Relaxed structures from a DFT study of Al(C2H5)(MeCp) adsorbed on Al/Sc-terminated Al3Sc(111)

They can include metastable forms and reference structures, such as a clean host or a free molecule. Learned potentials proposed many of the starting structures, and made any amorphous part.

A slab (Al49C8H12Sc16), relaxed in rev-vdW-DF2 with the first 32 atoms held:
85
Lattice="11.5808 0 0 -5.7904 10.0292 0 0 0 25" pbc="T T F"
Sc 0 0 6
Al 2.895 0 6
Sc 5.79 0 6
Al 8.686 0 6
Al -1.448 2.507 6
Al 1.448 2.507 6
Al 4.343 2.507 6
Al 7.238 2.507 6
Sc -2.895 5.015 6
Al 0 5.015 6
Sc 2.895 5.015 6
Al 5.79 5.015 6
Al -4.343 7.522 6
Al -1.448 7.522 6
Al 1.448 7.522 6
Al 4.343 7.522 6
Al 1.448 0.836 8.364
Al 4.343 0.836 8.364
Al 7.238 0.836 8.364
Al 10.133 0.836 8.364
Sc 0 3.343 8.364
Al 2.895 3.343 8.364
Sc 5.79 3.343 8.364
Al 8.686 3.343 8.364
Al -1.448 5.85 8.364
Al 1.448 5.85 8.364
Al 4.343 5.85 8.364
Al 7.238 5.85 8.364
Sc -2.895 8.358 8.364
Al 0 8.358 8.364
Sc 2.895 8.358 8.364
Al 5.79 8.358 8.364
Sc 2.889 1.675 10.717
Sc 8.683 1.668 10.71
Al 4.349 4.162 10.745
Sc 0.002 6.689 10.71
Sc 5.791 6.684 10.723
Al -0.005 1.708 10.773
Al 5.787 1.706 10.771
Al -1.448 4.178 10.779
Al 1.407 4.161 10.771
Al 7.212 4.164 10.803
Al -2.895 6.715 10.8
Al 2.897 6.714 10.758
Al -4.327 9.195 10.752
Al -1.48 9.178 10.769
Al 1.476 9.176 10.765
Al 4.323 9.178 10.762
Sc 2.9 5.011 13.051
Sc -5.786 10.026 13.081
Sc 0.004 10.024 13.054
Al -1.403 2.495 13.184
Al 4.36 2.515 13.239
Al 7.221 2.474 13.244
Al 0.032 4.986 13.198
Al 5.757 4.967 13.214
Sc 8.687 5.01 13.183
Al -1.432 7.546 13.244
Al 1.475 7.533 13.242
Al 4.339 7.516 13.206
Al -4.314 7.563 13.188
Al -2.887 10.008 13.225
Al 2.892 9.992 13.23
Al 1.44 2.515 13.273
H -2.096 4.397 15.167
Al 7.143 5.881 15.392
H -5.072 9.587 15.503
C -2.738 4.909 15.928
H 4.804 9.936 15.996
H 3.403 7.688 16.169
H -1.482 6.674 16.308
C 5.746 9.459 16.307
H 8.456 4.042 16.498
C 4.356 7.28 16.504
C 5.551 8.013 16.622
H 3.865 5.13 16.85
C -1.793 5.743 16.81
C 4.594 5.94 16.866
H -0.874 5.186 17.06
C 6.574 7.117 17.054
C 5.953 5.8 17.224
H -5.437 10.025 17.165
H -4.054 7.423 17.491
H 6.394 4.958 17.758
H -2.269 6.023 17.762

A slab (Al49C8H12Sc16), relaxed in rev-vdW-DF2 with the first 32 atoms held:
85
Lattice="11.5808 0 0 -5.7904 10.0292 0 0 0 25" pbc="T T F"
Sc 0 0 6
Al 2.895 0 6
Sc 5.79 0 6
Al 8.686 0 6
Al -1.448 2.507 6
Al 1.448 2.507 6
Al 4.343 2.507 6
Al 7.238 2.507 6
Sc -2.895 5.015 6
Al 0 5.015 6
Sc 2.895 5.015 6
Al 5.79 5.015 6
Al -4.343 7.522 6
Al -1.448 7.522 6
Al 1.448 7.522 6
Al 4.343 7.522 6
Al 1.448 0.836 8.364
Al 4.343 0.836 8.364
Al 7.238 0.836 8.364
Al 10.133 0.836 8.364
Sc 0 3.343 8.364
Al 2.895 3.343 8.364
Sc 5.79 3.343 8.364
Al 8.686 3.343 8.364
Al -1.448 5.85 8.364
Al 1.448 5.85 8.364
Al 4.343 5.85 8.364
Al 7.238 5.85 8.364
Sc -2.895 8.358 8.364
Al 0 8.358 8.364
Sc 2.895 8.358 8.364
Al 5.79 8.358 8.364
Sc 2.888 1.673 10.722
Sc 8.682 1.669 10.71
Sc 0.013 6.683 10.687
Sc 5.789 6.689 10.726
Al -0.008 1.713 10.767
Al 5.79 1.694 10.79
Al -1.445 4.171 10.786
Al 1.414 4.159 10.77
Al 4.362 4.161 10.758
Al 7.22 4.161 10.79
Al -2.906 6.692 10.76
Al 2.898 6.727 10.77
Al -4.33 9.185 10.756
Al -1.483 9.181 10.785
Al 1.455 9.193 10.78
Al 4.3 9.177 10.773
Al -1.39 7.449 13.044
Sc 11.557 0.019 13.056
Sc 2.891 5.021 13.055
Al 2.822 0.093 13.235
Al 4.358 2.548 13.203
Al 7.224 2.527 13.236
Sc -2.909 5.048 13.214
Al 0.01 4.978 13.187
Al 5.749 4.966 13.153
Al 1.492 7.531 13.211
Al -4.325 7.607 13.173
Sc -0.024 10.021 13.175
Al 2.89 10.01 13.224
Al -1.452 2.531 13.256
Al 1.408 2.534 13.251
Al 4.331 7.537 13.263
Al -1.651 8.874 15.19
H 6.463 0.288 15.39
H 8.51 4.492 15.735
H 6.247 5.994 15.833
C -3.117 5.57 15.94
C 7.258 6.361 16.016
C -0.135 9.9 16.038
H -4.794 9.605 16.081
H 4.648 1.792 16.334
C -2.054 6.357 16.347
H -1.018 6.035 16.455
C -4.012 7.632 16.474
C -2.56 7.7 16.648
H 5.574 8.42 16.632
H 0.407 9.142 16.636
C -4.964 8.744 16.759
C 5.137 1.008 16.934
H 5.95 1.488 17.504
H -2.152 8.24 17.515
H 4.394 0.651 17.667
H -4.843 9.127 17.786

A slab (Al49C8H12Sc16), relaxed in rev-vdW-DF2 with the first 32 atoms held:
85
Lattice="11.5808 0 0 -5.7904 10.0292 0 0 0 25" pbc="T T F"
Sc 0 0 6
Al 2.895 0 6
Sc 5.79 0 6
Al 8.686 0 6
Al -1.448 2.507 6
Al 1.448 2.507 6
Al 4.343 2.507 6
Al 7.238 2.507 6
Sc -2.895 5.015 6
Al 0 5.015 6
Sc 2.895 5.015 6
Al 5.79 5.015 6
Al -4.343 7.522 6
Al -1.448 7.522 6
Al 1.448 7.522 6
Al 4.343 7.522 6
Al 1.448 0.836 8.364
Al 4.343 0.836 8.364
Al 7.238 0.836 8.364
Al 10.133 0.836 8.364
Sc 0 3.343 8.364
Al 2.895 3.343 8.364
Sc 5.79 3.343 8.364
Al 8.686 3.343 8.364
Al -1.448 5.85 8.364
Al 1.448 5.85 8.364
Al 4.343 5.85 8.364
Al 7.238 5.85 8.364
Sc -2.895 8.358 8.364
Al 0 8.358 8.364
Sc 2.895 8.358 8.364
Al 5.79 8.358 8.364
Sc 2.886 1.685 10.695
Sc 8.678 1.672 10.715
Sc 0.004 6.687 10.699
Sc 5.789 6.689 10.698
Al -0.004 1.717 10.766
Al 5.78 1.674 10.816
Al -1.434 4.172 10.768
Al 1.426 4.169 10.766
Al 4.372 4.165 10.775
Al 7.214 4.175 10.784
Al -2.905 6.705 10.758
Al 2.908 6.71 10.759
Al -4.305 9.182 10.765
Al -1.447 9.209 10.811
Al 1.444 9.192 10.81
Al 4.322 9.18 10.75
Sc 0.01 0.009 13.043
Al 7.219 2.593 13.148
Sc -2.87 5.038 13.14
Sc 2.901 5.019 13.082
Al -1.534 7.57 13.086
Al 2.964 9.983 13.14
Al 2.865 0.017 13.211
Al -1.419 2.515 13.224
Al 4.352 2.55 13.191
Al 0.03 4.997 13.152
Al 1.532 7.521 13.183
Al 4.365 7.528 13.22
Al -4.345 7.556 13.208
Al 1.44 2.521 13.26
Al 5.791 5.017 13.261
Sc 0.023 10.013 13.367
H -2.024 4.506 15.32
Al -0.043 7.264 15.3
H 5.359 1.198 15.654
H 8.063 1.166 15.657
H -2.992 5.998 15.689
C 5.993 0.348 15.922
C 7.414 0.342 15.957
C -2.253 5.278 16.091
H 3.818 8.035 16.142
C -0.966 5.967 16.545
C -0.256 9.199 16.568
C 2.063 9.2 16.612
H 4.158 9.659 16.768
H 8.823 4.724 16.9
H -0.225 5.207 16.854
C 3.479 8.8 16.866
H -1.288 9.01 16.866
C 0.91 8.467 16.994
H -1.179 6.564 17.452
H 0.912 7.621 17.683
H 3.603 8.372 17.872

A slab (Al49C8H12Sc16), relaxed in rev-vdW-DF2 with the first 32 atoms held:
85
Lattice="11.5808 0 0 -5.7904 10.0292 0 0 0 25" pbc="T T F"
Sc 0 0 6
Al 2.895 0 6
Sc 5.79 0 6
Al 8.686 0 6
Al -1.448 2.507 6
Al 1.448 2.507 6
Al 4.343 2.507 6
Al 7.238 2.507 6
Sc -2.895 5.015 6
Al 0 5.015 6
Sc 2.895 5.015 6
Al 5.79 5.015 6
Al -4.343 7.522 6
Al -1.448 7.522 6
Al 1.448 7.522 6
Al 4.343 7.522 6
Al 1.448 0.836 8.364
Al 4.343 0.836 8.364
Al 7.238 0.836 8.364
Al 10.133 0.836 8.364
Sc 0 3.343 8.364
Al 2.895 3.343 8.364
Sc 5.79 3.343 8.364
Al 8.686 3.343 8.364
Al -1.448 5.85 8.364
Al 1.448 5.85 8.364
Al 4.343 5.85 8.364
Al 7.238 5.85 8.364
Sc -2.895 8.358 8.364
Al 0 8.358 8.364
Sc 2.895 8.358 8.364
Al 5.79 8.358 8.364
Sc 2.895 1.682 10.716
Sc 8.68 1.673 10.706
Al -2.871 6.68 10.737
Sc 0.009 6.688 10.703
Sc 5.786 6.689 10.705
Al -0.005 1.687 10.795
Al 5.787 1.717 10.772
Al -1.434 4.169 10.797
Al 1.41 4.16 10.777
Al 4.357 4.172 10.754
Al 7.227 4.17 10.776
Al 2.893 6.728 10.77
Al -4.321 9.202 10.785
Al -1.48 9.18 10.767
Al 1.473 9.185 10.761
Al 4.316 9.183 10.8
Al -4.277 7.538 13.008
Sc 5.79 0.007 13.05
Sc 2.886 5.021 13.055
Al 5.744 4.994 13.14
Al 1.435 2.537 13.237
Al 7.223 2.51 13.248
Al -1.451 2.554 13.216
Al -0.008 5.003 13.236
Sc 8.663 5.046 13.189
Al 1.467 7.548 13.232
Al -1.439 7.555 13.17
Al 2.865 10.013 13.217
Sc 5.79 10.026 13.182
Al 2.913 0.015 13.285
Al 4.358 2.531 13.259
Al 4.322 7.515 13.282
H -0.321 0.773 15.327
Al 6.574 8.306 15.331
H -2.648 4.623 15.715
H 6.247 4.606 15.928
C 8.306 5.467 16.036
C 5.756 10.001 16.052
C 6.901 5.441 16.175
H -0.675 6.345 16.233
H -1.136 8.061 16.238
H 3.736 9.206 16.378
H 0.767 0.462 16.636
C -2.778 6.688 16.552
C -1.344 7.082 16.701
C 6.481 6.66 16.761
C 4.528 9.729 16.938
C -3.889 7.451 16.997
H 5.507 6.833 17.224
H 9.882 0.634 17.327
H -3.824 8.317 17.659
H -1.072 7.162 17.767
H 4.785 9.104 17.809

A slab (Al49C8H12Sc16), relaxed in rev-vdW-DF2 with the first 32 atoms held:
85
Lattice="11.5808 0 0 -5.7904 10.0292 0 0 0 25" pbc="T T F"
Sc 0 0 6
Al 2.895 0 6
Sc 5.79 0 6
Al 8.686 0 6
Al -1.448 2.507 6
Al 1.448 2.507 6
Al 4.343 2.507 6
Al 7.238 2.507 6
Sc -2.895 5.015 6
Al 0 5.015 6
Sc 2.895 5.015 6
Al 5.79 5.015 6
Al -4.343 7.522 6
Al -1.448 7.522 6
Al 1.448 7.522 6
Al 4.343 7.522 6
Al 1.448 0.836 8.364
Al 4.343 0.836 8.364
Al 7.238 0.836 8.364
Al 10.133 0.836 8.364
Sc 0 3.343 8.364
Al 2.895 3.343 8.364
Sc 5.79 3.343 8.364
Al 8.686 3.343 8.364
Al -1.448 5.85 8.364
Al 1.448 5.85 8.364
Al 4.343 5.85 8.364
Al 7.238 5.85 8.364
Sc -2.895 8.358 8.364
Al 0 8.358 8.364
Sc 2.895 8.358 8.364
Al 5.79 8.358 8.364
Sc 2.882 1.675 10.692
Sc 8.686 1.671 10.722
Sc -0.013 6.68 10.693
Sc 5.797 6.683 10.704
Al 0 1.702 10.76
Al 5.781 1.671 10.812
Al -1.424 4.162 10.759
Al 1.42 4.164 10.769
Al 4.36 4.162 10.768
Al 7.208 4.161 10.758
Al -2.895 6.735 10.77
Al 2.897 6.704 10.753
Al -4.31 9.181 10.765
Al -1.455 9.199 10.813
Al 1.458 9.189 10.827
Al 4.318 9.173 10.768
Sc -2.897 5.024 13.046
Sc 0.011 0.011 13.066
Sc 2.895 5.038 13.117
Al 1.366 7.456 13.085
Al 4.364 7.544 13.148
Al 8.735 0.098 13.201
Al -1.401 2.546 13.226
Al 4.324 2.552 13.152
Al 7.227 2.579 13.18
Al -0.022 4.981 13.207
Al 5.803 4.989 13.201
Al -4.325 7.544 13.246
Al -1.502 7.518 13.219
Al -2.916 10.013 13.196
Al 1.447 2.52 13.258
Sc 0.036 10.028 13.364
H 3.728 5.477 15.313
Al 2.379 8.569 15.255
H 4.612 0.148 15.672
H 5.853 2.544 15.744
H 1.994 5.442 15.836
C 5.661 0.326 15.929
C 6.294 1.589 16.028
H 9.28 2.594 16.139
C 3.019 5.718 16.14
C 3.14 7.196 16.518
C 0.728 9.39 16.54
C 7.539 1.437 16.683
H 4.198 7.443 16.717
H 0.402 8.401 16.869
C 7.679 0.074 17.015
C 8.534 2.518 16.953
H 8.044 3.5 17.03
H 3.309 5.036 16.957
H 2.608 7.364 17.474
H 2.68 9.69 17.642
H 9.087 2.334 17.886
